Relaxed surfaces of Sr3LaZnRuO8 (Amm2)

Miller indices refer to the conventional cell with roughly a = 5.6 Å, b = 5.6 Å, c = 12.6 Å. A slab's termination, or an adsorbate's site, needn't be the most stable one. Unless it was free, the lattice is the bulk crystal's, which may come from another functional.

A (011) slab (6 La, 48 O, 6 Ru, 18 Sr and 6 Zn atoms), relaxed in r2SCAN with the first 36 atoms held:
84
Lattice="8.8397 0 0 1.8444 8.6452 0 0 0 30.8516" pbc="T T F"
O 6.25 1.481 12.041
O 2.752 5.803 12.041
Sr 4.282 3.465 12.165
Sr 9.624 7.787 12.165
Zn 4.75 0.267 12.891
Zn 1.252 4.59 12.891
Sr 1.738 1.407 13.606
Sr 7.081 5.729 13.606
O 8.505 3.306 13.79
O 5.008 7.628 13.79
O 4.323 1.743 14.186
O 2.607 3.864 14.186
O 9.665 6.066 14.186
O 7.949 8.187 14.186
O 5.308 4.295 14.61
O 10.65 8.618 14.61
La 6.901 2.007 14.699
La 3.403 6.33 14.699
Ru 3.854 3.118 15.435
Ru 9.196 7.441 15.435
O 2.453 1.985 16.228
Sr 9.675 4.252 16.154
O 7.795 6.307 16.228
Sr 6.178 8.575 16.154
O 6.947 0.224 16.647
O 5.166 2.425 16.647
O 3.449 4.546 16.647
O 1.668 6.748 16.647
O 7.986 2.886 17.111
O 4.488 7.208 17.111
Sr 0.676 0.547 17.235
Sr 6.018 4.87 17.235
Zn 6.486 1.672 17.961
Zn 2.989 5.995 17.961
Sr 3.475 2.812 18.677
Sr 8.817 7.134 18.677
Zn 4.531 7.228 8.371
O 3.469 5.764 8.491
Sr 8.637 0.471 8.667
Sr 5.581 4.139 8.684
O 2.499 0.35 8.891
O 6.721 1.9 8.953
O 8.062 4.756 9.025
O 6.324 6.94 8.952
O 0.982 2.639 9.064
O 3.733 2.816 9.704
La 1.669 4.909 9.691
O 9.062 7.295 9.671
La 5.154 0.638 9.838
Ru 7.561 6.093 10.221
Ru 2.146 1.757 10.25
O 0.656 0.652 10.994
O 6.069 4.934 10.986
Sr 7.954 2.9 11.076
Sr 4.537 7.161 11.324
O 1.754 3.135 11.538
O 8.767 5.33 11.535
O 3.341 0.927 11.577
O 7.057 7.441 11.577
O 4.977 0.346 18.729
O 1.372 4.678 18.762
O 7.95 1.048 19.221
O 6.047 3.168 19.21
O 4.344 5.272 19.282
O 2.494 7.453 19.284
La 8.514 3.411 19.535
O 1.844 1.245 19.719
O 7.074 5.665 19.757
La 5.168 7.709 19.798
Ru 0.283 0.181 20.571
Ru 5.522 4.492 20.61
Sr 6.131 1.333 21.036
O 4.087 3.311 21.177
O 9.422 7.833 21.163
Sr 2.587 5.708 21.34
O 3.347 8.054 21.747
O 6.246 8.598 21.72
O 8.913 1.78 21.76
O 6.886 3.703 21.758
O 5.14 5.878 21.773
Sr 2.659 1.532 22.153
Sr 7.569 6.469 22.167
Zn 8.601 3.418 22.593
O 9.544 4.943 22.623

A (011) slab (6 La, 48 O, 6 Ru, 18 Sr and 6 Zn atoms), relaxed in r2SCAN with the first 32 atoms held:
84
Lattice="8.8397 0 0 1.8444 8.6452 0 0 0 30.1361" pbc="T T F"
Zn 6.486 1.672 12.175
Zn 2.989 5.995 12.175
Sr 3.475 2.812 12.891
Sr 8.817 7.134 12.891
O 4.9 0.388 13.074
O 1.402 4.711 13.074
O 7.841 0.947 13.47
O 6.06 3.148 13.47
O 4.343 5.269 13.47
O 2.562 7.471 13.47
O 1.703 1.378 13.895
O 7.045 5.7 13.895
La 8.637 3.412 13.984
La 5.139 7.735 13.984
Ru 0.248 0.201 14.719
Ru 5.59 4.523 14.719
Sr 6.07 1.335 15.438
Sr 2.572 5.658 15.438
O 4.189 3.39 15.513
O 9.532 7.713 15.513
O 8.684 1.629 15.931
O 6.902 3.83 15.931
O 5.186 5.951 15.931
O 3.405 8.153 15.931
O 9.723 4.291 16.396
O 6.225 8.613 16.396
Sr 2.413 1.952 16.52
Sr 7.755 6.275 16.52
Zn 8.223 3.077 17.246
Zn 4.725 7.4 17.246
Sr 5.211 4.217 17.961
Sr 10.553 8.539 17.961
Sr 1.826 1.478 8.029
Sr 7.169 5.8 8.03
O 8.473 3.28 8.298
O 4.975 7.602 8.298
O 4.438 1.839 8.396
O 2.724 3.957 8.396
O 9.78 6.161 8.396
O 8.066 8.279 8.396
O 0.086 0.07 8.996
O 5.429 4.393 8.996
La 6.931 2.032 9.063
La 3.433 6.354 9.063
Ru 3.934 3.184 9.54
Ru 9.276 7.506 9.54
O 2.473 2.001 10.338
Sr 9.698 4.271 10.298
O 7.815 6.324 10.338
Sr 6.201 8.594 10.298
O 6.976 0.215 10.893
O 5.163 2.455 10.893
O 3.478 4.537 10.893
O 1.665 6.777 10.893
Sr 0.702 0.568 11.453
O 8.041 2.93 11.48
Sr 6.044 4.891 11.453
O 4.544 7.253 11.48
O 6.622 1.782 18.164
O 3.124 6.105 18.164
O 2.476 0.253 18.566
O 0.764 2.368 18.566
O 7.818 4.576 18.566
O 6.106 6.691 18.566
La 4.956 0.433 18.807
La 1.458 4.756 18.807
O 3.463 2.802 19.074
O 8.805 7.125 19.074
Ru 1.96 1.586 19.887
Ru 7.302 5.909 19.887
O 0.486 0.393 20.434
O 5.828 4.716 20.434
Sr 7.807 2.741 20.462
Sr 4.31 7.064 20.462
O 3.265 0.877 21.171
O 1.539 3.01 21.171
O 8.607 5.199 21.171
O 6.881 7.333 21.171
Sr 4.168 3.372 21.413
Sr 9.51 7.695 21.413
O 6.263 1.492 21.778
O 2.766 5.814 21.778
Zn 4.863 0.359 21.967
Zn 1.365 4.681 21.967

A (001) slab (4 La, 32 O, 4 Ru, 12 Sr and 4 Zn atoms), relaxed in r2SCAN with the first 16 atoms held:
56
Lattice="7.8497 0 0 -0.0278 7.8497 0 0 0 26.2672" pbc="T T F"
Sr 0 0 11.703
Sr 3.925 0 11.734
Sr -0.014 3.925 11.734
Sr 3.911 3.925 11.703
O 1.955 1.962 11.919
O 5.866 5.887 11.919
O 5.88 1.962 12.159
O 1.942 5.887 12.159
O 3.925 0 14.109
O -0.014 3.925 14.109
O 0 0 14.194
O 3.911 3.925 14.194
Sr 1.955 1.962 14.417
La 5.88 1.962 14.414
La 1.942 5.887 14.414
Sr 5.866 5.887 14.417
O 6.18 2.263 7.615
O 2.241 6.188 7.615
O 1.897 1.904 7.932
O 5.808 5.828 7.932
Sr 0.004 0.004 8.118
La 7.648 3.736 8.14
Sr 3.915 3.929 8.118
La 3.709 7.661 8.14
O 3.882 1.94 9.806
O 1.927 3.889 9.806
O 7.793 5.865 9.806
O 5.838 7.814 9.806
O 1.962 0.024 9.907
O 0.017 1.963 9.907
Ru 1.956 1.963 9.929
O 5.873 3.948 9.907
O 3.928 5.887 9.907
Ru 5.867 5.888 9.929
Zn 5.854 1.936 10.125
Zn 1.916 5.861 10.125
O 5.938 0.023 16.183
O 7.825 1.914 16.158
O 3.941 2.013 16.183
O 1.999 3.948 16.183
O 5.825 3.907 16.158
O 3.886 5.839 16.158
O 0.002 5.938 16.183
O 1.887 7.832 16.158
Ru 0.003 0.003 16.266
Zn 3.931 0.007 16.349
Zn -0.007 3.931 16.349
Ru 3.914 3.928 16.266
Sr 1.96 1.967 18.008
Sr 5.936 2.019 18.046
Sr 1.998 5.943 18.046
Sr 5.871 5.892 18.008
O 0.015 0.015 18.196
O 3.926 3.94 18.196
O 7.776 3.865 18.358
O 3.837 7.79 18.358

A (102) slab (6 La, 48 O, 6 Ru, 18 Sr and 6 Zn atoms), relaxed in r2SCAN with the first 30 atoms held:
84
Lattice="8.8397 0 0 3.4729 10.5232 0 0 0 28.1368" pbc="T T F"
Zn 8.248 3.113 11.986
Zn 9.984 8.374 11.986
O 3.464 4.691 12.729
O 5.2 9.953 12.729
Sr 2.437 2.113 12.876
Sr 4.174 7.375 12.876
O 8.708 1.459 13.031
O 9.602 4.167 13.031
O 10.445 6.721 13.031
O 11.338 9.429 13.031
Sr 6.094 0.906 13.182
Sr 7.831 6.168 13.182
O 6.661 3.636 13.463
O 8.397 8.898 13.463
Ru 2.009 5.172 14.083
Ru 3.746 10.433 14.083
O 4.405 1.464 14.755
O 6.142 6.725 14.755
La 5.056 4.166 14.957
La 6.793 9.428 14.957
O 1.585 0.893 15.075
O 2.479 3.601 15.075
O 3.321 6.154 15.075
O 4.215 8.862 15.075
Sr 8.734 2.952 15.244
Sr 10.47 8.214 15.244
O 7.712 0.372 15.387
O 9.448 5.634 15.387
Zn 2.906 1.958 16.151
Zn 4.642 7.22 16.151
Zn 4.521 4.252 8.452
O 5.167 2.545 8.583
O 7.176 0.536 8.798
O 6.155 5.189 8.817
O 8.909 5.741 8.789
O 7.035 7.832 8.837
Sr 9.457 8.523 8.846
Sr 7.771 3.253 8.877
O 7.923 10.442 8.875
Sr 2.646 1.545 9.071
O 3.211 5.286 9.129
Sr 4.571 7.503 9.146
O 4.987 10.007 9.606
Ru 5.611 1.032 9.807
Ru 7.382 6.305 9.822
O 0.978 2.786 10.385
O 11.469 8.075 10.5
La 10.329 5.267 10.664
La 12.043 10.519 10.763
O 6.856 2.135 10.924
O 8.652 7.299 10.94
O 7.778 4.757 11.003
Sr 6.955 9.325 11.042
O 9.452 10.083 11.007
O 4.114 1.611 11.091
O 5.88 6.796 11.172
Sr 5.351 4.114 11.277
Sr 5.835 1.052 16.807
O 7.064 3.492 17.03
Sr 7.59 6.21 16.951
O 8.776 8.633 17.023
O 4.309 3.024 17.098
O 3.523 0.319 17.249
O 5.152 5.566 17.226
O 5.985 8.357 17.204
Sr 2.542 4.957 17.275
Sr 4.235 10.311 17.497
O 1.406 2.566 17.658
O 3.052 7.744 17.864
Ru 5.431 3.996 18.382
Ru 7.256 9.234 18.372
O 9.51 5.552 18.622
La 8.49 3.352 18.949
La 9.914 7.727 19.032
Sr 3.28 1.805 19.236
O 7.522 7.582 19.239
O 8.397 0.968 19.324
O 5.723 2.286 19.273
Sr 5.15 6.995 19.293
O 3.928 4.448 19.401
O 6.679 4.939 19.406
O 5.877 9.839 19.466
O 8.783 9.961 19.481
Zn 6.667 0.657 19.712

A (100) slab (4 La, 32 O, 4 Ru, 12 Sr and 4 Zn atoms, net moment 0.3 μB), relaxed in r2SCAN with the first 24 atoms held:
56
Lattice="6.8719 0 0 2.4044 10.1411 0 0 0 26.7609" pbc="T T F"
O 0.414 0.183 11.965
La 2.479 1.092 11.965
Sr 5.781 2.547 11.965
O 1.082 3.504 11.965
Zn 3.011 4.354 11.965
O 5.053 5.253 11.965
La 7.117 6.162 11.965
Sr 3.547 7.617 11.965
O 5.72 8.575 11.965
Zn 7.649 9.424 11.965
O 4.649 0.579 13.38
O 3.564 3.04 13.38
O 2.415 5.649 13.38
O 8.203 8.11 13.38
O 2.277 1.003 14.745
Ru 4.149 1.828 14.745
O 5.95 2.621 14.745
Sr 1.364 3.628 14.745
Sr 4.636 5.069 14.745
O 6.915 6.074 14.745
Ru 1.915 6.898 14.745
O 3.716 7.692 14.745
Sr 6.002 8.699 14.745
Sr 9.274 10.14 14.745
O 4.561 0.624 7.937
O 8.121 8.192 7.955
O 3.432 3.294 8.099
Ru 4.063 1.899 9.081
Sr 6.781 0.122 9.172
Ru 1.851 7.023 9.2
O 3.689 7.626 9.164
Sr 5.931 8.795 9.189
O 5.902 2.664 9.285
O 2.202 1.06 9.403
Sr 1.316 3.552 9.409
Sr 4.717 5.042 9.374
O 6.958 6.089 9.399
O 2.487 5.569 10.418
O 4.637 0.56 10.538
O 3.603 2.954 10.693
O 8.283 8.066 10.659
O 2.417 5.582 16.026
O 3.581 3.016 16.233
O 8.266 8.077 16.191
O 4.543 0.61 16.298
La 2.288 1.161 17.262
Sr 5.806 2.663 17.313
O 0.255 0.099 17.503
O 1.245 3.192 17.454
O 5.019 5.116 17.457
La 7.137 6.208 17.501
Sr 3.657 7.505 17.532
Zn 7.703 9.419 17.495
Zn 2.967 4.525 17.615
O 6.007 8.461 17.754
O 2.136 5.99 18.665
